Relaxed structures from a DFT study of Ag at the Σ5 (210)[001] symmetric tilt grain boundary in fcc Rh

They can include metastable forms and reference structures, such as a clean host or a free molecule. Learned potentials proposed many of the starting structures, and made any amorphous part.

A slab (AgRh149, net moment 6 μB), relaxed in r2SCAN with the first 25 atoms held:
150
Lattice="9.5015 -4.2492 0 0 8.4984 0 0 0 37.74" pbc="T T F"
Rh 8.548 -3.457 17.471
Rh 2.847 0.792 17.471
Rh 6.647 0.792 17.471
Rh 0.946 5.041 17.471
Rh 4.747 5.041 17.471
Rh 6.647 -1.758 18.122
Rh 0.947 2.491 18.122
Rh 4.747 2.491 18.122
Rh 8.548 2.491 18.122
Rh 2.847 6.74 18.122
Rh 0.947 0.028 19.313
Rh 4.747 0.028 19.313
Rh 8.548 0.028 19.313
Rh 2.847 4.278 19.313
Rh 6.647 4.278 19.313
Rh 6.647 -1.56 20.485
Rh 0.947 2.688 20.485
Rh 4.747 2.688 20.485
Rh 8.548 2.688 20.485
Rh 2.847 6.938 20.485
Rh 8.548 -3.306 21.118
Rh 2.847 0.943 21.118
Rh 6.647 0.943 21.118
Rh 0.946 5.192 21.118
Rh 4.747 5.192 21.118
Rh 2.855 -0.077 6.508
Rh 6.649 -0.086 6.52
Rh 4.743 4.163 6.52
Rh 8.537 4.173 6.507
Rh 6.656 -2.631 7.26
Rh 0.946 1.577 7.303
Rh 4.735 1.619 7.26
Rh 8.513 1.619 7.285
Rh 2.879 5.868 7.284
Rh 4.748 -0.955 8.028
Rh 8.583 -0.936 8.012
Rh 2.808 3.314 8.013
Rh 6.642 3.294 8.028
Rh 0.944 7.522 8.016
Rh 8.547 -3.461 8.931
Rh 2.845 0.788 8.932
Rh 6.634 0.774 8.93
Rh 0.945 5.027 8.874
Rh 4.757 5.023 8.931
Rh 6.649 -1.754 9.784
Rh 0.945 2.506 9.769
Rh 4.742 2.495 9.783
Rh 8.552 2.487 9.776
Rh 2.839 6.736 9.776
Rh 0.945 -0.071 10.603
Rh 4.744 -0.068 10.606
Rh 8.553 -0.07 10.585
Rh 2.839 4.179 10.585
Rh 6.648 4.181 10.605
Rh 8.55 -2.622 11.462
Rh 2.842 1.628 11.462
Rh 6.639 1.629 11.451
Rh 0.945 5.875 11.464
Rh 4.754 5.878 11.451
Rh 2.85 -0.934 12.313
Rh 6.649 -0.928 12.322
Rh 0.946 3.322 12.319
Rh 4.745 3.321 12.322
Rh 8.543 3.316 12.314
Rh 0.946 0.763 13.129
Rh 4.745 0.761 13.132
Rh 8.542 0.76 13.123
Rh 2.851 5.009 13.123
Rh 6.648 5.011 13.132
Rh 4.747 -1.782 14.018
Rh 8.547 -1.779 14.019
Rh 2.846 2.47 14.019
Rh 6.646 2.467 14.018
Rh 0.946 6.711 14
Rh 2.848 -0.082 14.874
Rh 6.648 -0.081 14.873
Rh 0.947 4.166 14.877
Rh 4.747 4.168 14.873
Rh 8.548 4.167 14.874
Rh 6.647 -2.648 15.672
Rh 0.946 1.599 15.671
Rh 4.746 1.602 15.672
Rh 8.547 1.603 15.67
Rh 2.846 5.852 15.67
Rh 4.747 -0.913 16.567
Rh 8.548 -0.912 16.568
Rh 2.847 3.338 16.568
Rh 6.648 3.336 16.567
Rh 0.947 7.581 16.557
Rh 4.747 -0.757 22.038
Rh 8.548 -0.758 22.038
Rh 2.847 3.492 22.038
Rh 6.648 3.492 22.037
Rh 0.947 7.744 22.031
Rh 6.648 -2.474 22.91
Rh 0.946 1.776 22.909
Rh 4.747 1.775 22.91
Rh 8.549 1.774 22.911
Rh 2.846 6.023 22.911
Rh 2.846 0.089 23.714
Rh 6.647 0.089 23.712
Rh 0.947 4.338 23.714
Rh 4.748 4.339 23.712
Rh 8.55 4.338 23.714
Rh 4.747 -1.618 24.593
Rh 8.548 -1.618 24.596
Rh 2.846 2.631 24.596
Rh 6.646 2.631 24.594
Rh 0.946 6.881 24.591
Rh 8.55 0.936 25.449
Rh 2.845 5.185 25.449
Rh 0.947 0.937 25.453
Rh 4.747 0.937 25.455
Rh 6.648 5.186 25.455
Rh 6.646 -0.753 26.271
Rh 2.844 -0.75 26.267
Rh 0.946 3.493 26.276
Rh 4.747 3.496 26.272
Rh 8.549 3.499 26.267
Rh 8.548 -2.446 27.144
Rh 2.846 1.803 27.144
Rh 6.649 1.802 27.137
Rh 0.946 6.051 27.145
Rh 4.745 6.051 27.137
Rh 0.946 0.115 27.983
Rh 4.748 0.113 27.976
Rh 8.546 0.112 27.976
Rh 2.847 4.362 27.976
Rh 6.644 4.362 27.976
Rh 6.65 -1.593 28.818
Rh 0.945 2.652 28.826
Rh 4.743 2.656 28.818
Rh 8.542 2.663 28.806
Rh 2.85 6.912 28.805
Rh 8.541 -3.33 29.731
Rh 2.85 0.919 29.731
Rh 6.649 0.925 29.72
Rh 0.945 5.188 29.677
Rh 4.742 5.175 29.72
Rh 4.745 -0.765 30.489
Rh 8.517 -0.769 30.503
Rh 2.875 3.48 30.503
Rh 6.647 3.484 30.488
Rh 0.946 7.734 30.488
Rh 6.633 -2.467 31.251
Rh 0.945 1.747 31.256
Rh 4.76 1.782 31.251
Rh 8.541 1.813 31.261
Rh 2.852 6.062 31.26
Ag 0.945 4.322 32.331

A slab (Rh150, net moment 7.9 μB), relaxed in r2SCAN with the first 25 atoms held:
150
Lattice="9.5015 -4.2492 0 0 8.4984 0 0 0 37.74" pbc="T T F"
Rh 8.548 -3.457 17.471
Rh 2.847 0.792 17.471
Rh 6.647 0.792 17.471
Rh 0.946 5.041 17.471
Rh 4.747 5.041 17.471
Rh 6.647 -1.758 18.122
Rh 0.947 2.491 18.122
Rh 4.747 2.491 18.122
Rh 8.548 2.491 18.122
Rh 2.847 6.74 18.122
Rh 0.947 0.028 19.313
Rh 4.747 0.028 19.313
Rh 8.548 0.028 19.313
Rh 2.847 4.278 19.313
Rh 6.647 4.278 19.313
Rh 6.647 -1.56 20.485
Rh 0.947 2.688 20.485
Rh 4.747 2.688 20.485
Rh 8.548 2.688 20.485
Rh 2.847 6.938 20.485
Rh 8.548 -3.306 21.118
Rh 2.847 0.943 21.118
Rh 6.647 0.943 21.118
Rh 0.946 5.192 21.118
Rh 4.747 5.192 21.118
Rh 2.845 -0.076 6.495
Rh 6.646 -0.076 6.495
Rh 0.945 4.175 6.494
Rh 4.746 4.173 6.495
Rh 8.547 4.173 6.495
Rh 6.646 -2.636 7.257
Rh 0.945 1.614 7.257
Rh 4.745 1.614 7.257
Rh 8.547 1.614 7.257
Rh 2.845 5.863 7.257
Rh 4.745 -0.955 8.012
Rh 8.546 -0.954 8.012
Rh 2.844 3.295 8.012
Rh 6.645 3.295 8.013
Rh 0.944 7.544 8.014
Rh 8.546 -3.464 8.924
Rh 2.845 0.785 8.924
Rh 6.646 0.785 8.924
Rh 0.945 5.034 8.923
Rh 4.745 5.034 8.924
Rh 6.646 -1.755 9.776
Rh 0.945 2.495 9.776
Rh 4.746 2.495 9.776
Rh 8.546 2.495 9.776
Rh 2.845 6.744 9.776
Rh 0.945 -0.071 10.596
Rh 4.746 -0.071 10.595
Rh 8.547 -0.071 10.595
Rh 2.846 4.178 10.595
Rh 6.646 4.178 10.595
Rh 8.547 -2.624 11.459
Rh 2.846 1.625 11.459
Rh 6.646 1.625 11.459
Rh 0.945 5.874 11.46
Rh 4.746 5.875 11.459
Rh 2.846 -0.932 12.317
Rh 6.647 -0.932 12.317
Rh 0.946 3.317 12.317
Rh 4.747 3.318 12.317
Rh 8.548 3.318 12.317
Rh 0.946 0.76 13.127
Rh 4.746 0.76 13.127
Rh 8.547 0.76 13.127
Rh 2.846 5.01 13.127
Rh 6.647 5.009 13.127
Rh 4.747 -1.781 14.018
Rh 8.547 -1.781 14.018
Rh 2.846 2.468 14.018
Rh 6.647 2.468 14.018
Rh 0.946 6.717 14.018
Rh 2.847 -0.083 14.872
Rh 6.648 -0.083 14.872
Rh 0.947 4.167 14.872
Rh 4.748 4.167 14.872
Rh 8.548 4.167 14.872
Rh 6.647 -2.648 15.671
Rh 0.946 1.601 15.671
Rh 4.747 1.601 15.671
Rh 8.547 1.601 15.671
Rh 2.846 5.85 15.671
Rh 4.747 -0.913 16.567
Rh 8.548 -0.913 16.567
Rh 2.847 3.337 16.567
Rh 6.648 3.337 16.567
Rh 0.947 7.586 16.567
Rh 4.747 -0.757 22.038
Rh 8.548 -0.757 22.038
Rh 2.847 3.492 22.038
Rh 6.648 3.492 22.038
Rh 0.947 7.742 22.038
Rh 6.648 -2.474 22.91
Rh 0.947 1.775 22.91
Rh 4.747 1.775 22.91
Rh 8.548 1.775 22.91
Rh 2.847 6.025 22.91
Rh 2.847 0.09 23.712
Rh 6.648 0.09 23.712
Rh 0.947 4.339 23.712
Rh 4.747 4.339 23.712
Rh 8.548 4.339 23.712
Rh 4.747 -1.618 24.595
Rh 8.547 -1.618 24.595
Rh 2.846 2.631 24.595
Rh 6.647 2.631 24.595
Rh 0.946 6.881 24.595
Rh 0.947 0.937 25.454
Rh 4.747 0.937 25.454
Rh 8.548 0.937 25.454
Rh 2.847 5.186 25.454
Rh 6.648 5.186 25.454
Rh 2.846 -0.752 26.27
Rh 6.647 -0.752 26.27
Rh 0.946 3.498 26.27
Rh 4.746 3.498 26.27
Rh 8.547 3.498 26.27
Rh 8.547 -2.447 27.141
Rh 2.846 1.802 27.141
Rh 6.647 1.802 27.141
Rh 0.946 6.052 27.141
Rh 4.747 6.052 27.141
Rh 0.945 0.113 27.977
Rh 4.746 0.113 27.977
Rh 8.547 0.113 27.977
Rh 2.846 4.362 27.977
Rh 6.646 4.362 27.977
Rh 6.646 -1.592 28.814
Rh 0.946 2.657 28.814
Rh 4.746 2.657 28.814
Rh 8.547 2.657 28.814
Rh 2.846 6.906 28.814
Rh 8.546 -3.331 29.726
Rh 2.845 0.918 29.726
Rh 6.646 0.918 29.726
Rh 0.945 5.168 29.726
Rh 4.745 5.168 29.726
Rh 4.746 -0.763 30.488
Rh 8.547 -0.763 30.488
Rh 2.846 3.486 30.488
Rh 6.646 3.486 30.488
Rh 0.946 7.735 30.488
Rh 6.647 -2.457 31.246
Rh 0.946 1.792 31.246
Rh 4.747 1.792 31.246
Rh 8.547 1.792 31.246
Rh 2.846 6.042 31.246
